Relaxed structures: F-43m AlAs(111)A on P21/m Zn3Mo2O9(001)

8 cells of AlAs(111)A on 2 of Zn3Mo2O9(001), with [10-1] along [100]; the film is strained by +2.2% and −3.7% in the plane and +0.4% along its normal. The learned potential PET-MAD placed the film on the substrate, for up to three pairs of terminations. DFT then relaxed up to 6 Å on each side of the interface, with the rest of the substrate held and the rest of the film rigid, and the same atoms of each slab alone.

The strained slab of F-43m AlAs(111)A alone (56 Al and 56 As atoms), relaxed in r2SCAN+rVV10:
112
Lattice="0 7.7214 0 -14.1818 0 0 0 0 34.56" pbc="T T F"
As -5.093 1.228 6.917
Al -0.361 1.365 6.897
Al -7.451 1.654 6.898
As -12.185 1.794 6.915
As -9.009 3.439 6.902
Al -4.188 3.441 6.886
As -12.184 5.089 6.916
Al -7.451 5.225 6.898
Al -0.36 5.515 6.898
As -5.094 5.654 6.916
Al -11.279 7.302 6.886
As -1.918 7.301 6.902
As -1.683 3.441 6.974
As -8.774 7.301 6.974
Al -12.339 1.522 9.384
Al -5.248 1.504 9.385
Al -8.804 3.443 9.381
Al -12.339 5.365 9.384
Al -5.248 5.383 9.384
Al -1.713 7.304 9.381
Al -1.706 3.443 9.486
Al -8.798 7.304 9.486
As -10.031 1.525 10.275
As -2.94 1.501 10.275
As -13.56 3.444 10.278
As -6.478 3.444 10.265
As -10.031 5.362 10.275
As -2.939 5.386 10.275
As -13.569 7.304 10.265
As -6.469 7.304 10.278
Al -10.051 1.515 12.723
Al -2.96 1.515 12.723
Al -13.597 3.446 12.723
Al -6.506 3.446 12.723
Al -10.051 5.376 12.723
Al -2.96 5.376 12.723
Al -13.597 7.306 12.723
Al -6.506 7.306 12.723
As -7.725 1.516 13.556
As -0.634 1.516 13.556
As -11.27 3.446 13.556
As -4.18 3.446 13.556
As -7.725 5.376 13.556
As -0.634 5.376 13.556
As -11.27 7.307 13.556
As -4.18 7.307 13.556
Al -7.688 1.515 16.009
Al -0.597 1.515 16.009
Al -11.233 3.446 16.009
Al -4.142 3.446 16.009
Al -7.688 5.376 16.009
Al -0.597 5.376 16.009
Al -11.233 7.306 16.009
Al -4.142 7.306 16.009
As -12.452 1.516 16.842
As -5.362 1.516 16.842
As -8.907 3.446 16.842
As -1.816 3.446 16.842
As -12.452 5.376 16.842
As -5.362 5.376 16.842
As -8.907 7.307 16.842
As -1.816 7.307 16.842
Al -12.415 1.515 19.295
Al -5.324 1.515 19.295
Al -8.869 3.446 19.295
Al -1.779 3.446 19.295
Al -12.415 5.376 19.295
Al -5.324 5.376 19.295
Al -8.869 7.306 19.295
Al -1.779 7.306 19.295
As -10.089 1.516 20.128
As -2.998 1.516 20.128
As -13.634 3.446 20.128
As -6.543 3.446 20.128
As -10.089 5.376 20.128
As -2.998 5.376 20.128
As -13.634 7.307 20.128
As -6.543 7.307 20.128
Al -10.051 1.515 22.581
Al -2.96 1.515 22.581
Al -13.597 3.446 22.581
Al -6.506 3.446 22.581
Al -10.051 5.376 22.581
Al -2.96 5.376 22.581
Al -13.597 7.306 22.581
Al -6.506 7.306 22.581
As -7.736 1.515 23.345
As -4.194 3.439 23.342
As -11.285 3.453 23.341
As -0.645 5.375 23.345
As -11.285 7.3 23.342
As -4.194 7.314 23.341
As -0.633 1.517 23.57
As -7.724 5.378 23.57
Al -7.643 1.517 25.773
Al -4.324 3.282 25.761
Al -11.419 3.622 25.759
Al -0.552 5.378 25.773
Al -11.415 7.142 25.761
Al -4.328 7.482 25.759
Al -0.639 1.526 26.145
Al -7.73 5.387 26.145
As -9.06 3.394 26.648
As -1.969 7.255 26.648
As -12.384 1.518 26.684
As -1.976 3.514 26.656
As -5.293 5.379 26.684
As -9.066 7.374 26.656
As -5.49 1.521 26.901
As -12.581 5.382 26.901
Al -10.171 1.528 27.671
Al -3.08 5.389 27.671
